Relaxed structures: Al0.875Ga0.125As/In0.0625Ga0.9375As on In0.1875Al0.8125P(001)

Each layer is strained to the substrate's lattice, and an alloy is one quasirandom cell.

Bulk Al0.875Ga0.125As, strained in its (001) plane (Al0.875Ga0.125As), relaxed in r2SCAN+rVV10:
{"group": "C2", "cell": {"a": 11.084, "b": 11.084, "c": 11.559, "beta": 90.0}, "sites": [["Al", "4c", 0.1249, 0.3751, 0.6246], ["Al", "4c", 0.1249, 0.8749, 0.1251], ["Al", "4c", 0.1249, 0.6251, 0.8749], ["Al", "4c", 0.1251, 0.1251, 0.3751], ["Al", "4c", 0.1251, 0.1249, 0.8749], ["Al", "4c", 0.1251, 0.3751, 0.1251], ["Al", "4c", 0.1252, 0.8749, 0.6252], ["As", "2a", 0, 0.2501, 0], ["As", "2a", 0, 0.75, 0], ["As", "2b", 0, 0.2499, 0.5], ["As", "2b", 0, 0.7505, 0.5], ["As", "4c", 0.0001, 0, 0.2501], ["As", "4c", 0.0002, 0.4998, 0.75], ["As", "4c", 0.2498, 0.9998, 0.5], ["As", "4c", 0.2498, 0.2503, 0.7498], ["As", "4c", 0.2499, 0.25, 0.25], ["As", "4c", 0.25, 0.4999, 0.9998], ["Ga", "4c", 0.1249, 0.6249, 0.3751]]}

A superlattice of the two layers (21 Al, 48 As, 25 Ga and 2 In atoms), relaxed in r2SCAN:
96
Lattice="7.8376 0 0 0 7.8376 0 0 0 34.7316" pbc="T T T"
Al 0 0 0.714
Al 3.919 0 0.731
Al 0 3.919 0.72
Ga 3.919 3.919 0.768
As 1.955 0.001 2.166
As 5.882 0 2.166
As 1.944 3.918 2.185
As 5.894 3.919 2.184
Al 1.957 1.955 3.618
Al 5.88 1.955 3.616
Al 1.957 5.882 3.616
Al 5.88 5.882 3.616
As 3.92 1.958 5.058
As 7.836 1.958 5.062
As 0 5.88 5.059
As 3.919 5.879 5.056
Al 0 3.921 6.501
Al 3.919 3.921 6.501
Al 0.001 7.836 6.501
Al 3.919 7.836 6.501
As 1.958 0.001 7.94
As 5.88 0.005 7.94
As 1.959 3.918 7.943
As 5.879 3.916 7.944
Al 1.955 1.957 9.384
Al 5.883 1.958 9.388
Al 1.954 5.88 9.379
Ga 5.882 5.882 9.384
As 3.919 1.944 10.815
As 0.001 1.956 10.835
As 0.004 5.881 10.834
As 3.915 5.895 10.814
Ga 3.921 3.92 12.226
Al 3.921 0.001 12.279
Al 7.836 0 12.284
Al 7.836 3.919 12.271
As 5.875 0 13.73
As 1.982 3.92 13.685
As 5.856 3.919 13.687
As 1.964 7.836 13.727
Al 1.985 1.978 15.147
Al 5.853 1.978 15.149
Al 1.985 5.859 15.149
Al 5.853 5.859 15.149
As 0.001 2.057 16.526
As 0 5.78 16.527
As 3.918 1.958 16.633
As 3.919 5.879 16.633
In 0 0 18.062
Ga 3.918 0 18.087
Ga 0 3.918 18.071
Ga 3.919 3.919 18.082
As 1.957 3.919 19.525
As 5.881 3.918 19.524
As 2.043 0 19.609
As 5.794 0 19.609
Ga 1.973 1.978 20.999
Ga 5.864 1.978 20.998
Ga 1.973 5.859 20.999
Ga 5.864 5.859 20.998
As 0 1.961 22.425
As 3.919 1.972 22.444
As 0 5.877 22.425
As 3.919 5.865 22.444
Ga 0 0 23.87
Ga 3.919 0 23.87
Ga 0 3.919 23.87
Ga 3.919 3.919 23.869
As 1.961 0 25.315
As 5.876 0 25.316
As 1.973 3.919 25.295
As 5.864 3.919 25.295
Ga 1.979 1.973 26.742
Ga 5.858 1.973 26.742
Ga 1.979 5.864 26.742
Ga 5.858 5.864 26.742
As 0 2.044 28.129
As 0 5.793 28.129
As 3.919 1.956 28.218
As 3.919 5.881 28.218
In 0 0 29.675
Ga 3.919 0 29.674
Ga 0 3.919 29.653
Ga 3.919 3.919 29.66
As 1.959 3.919 31.105
As 5.878 3.919 31.105
As 2.053 0 31.208
As 5.785 0 31.208
Ga 1.979 1.985 32.588
Ga 5.858 1.985 32.588
Ga 1.979 5.852 32.588
Ga 5.858 5.852 32.588
As 0 1.964 34.006
As 3.919 1.98 34.049
As 0 5.874 34.007
As 3.919 5.857 34.049
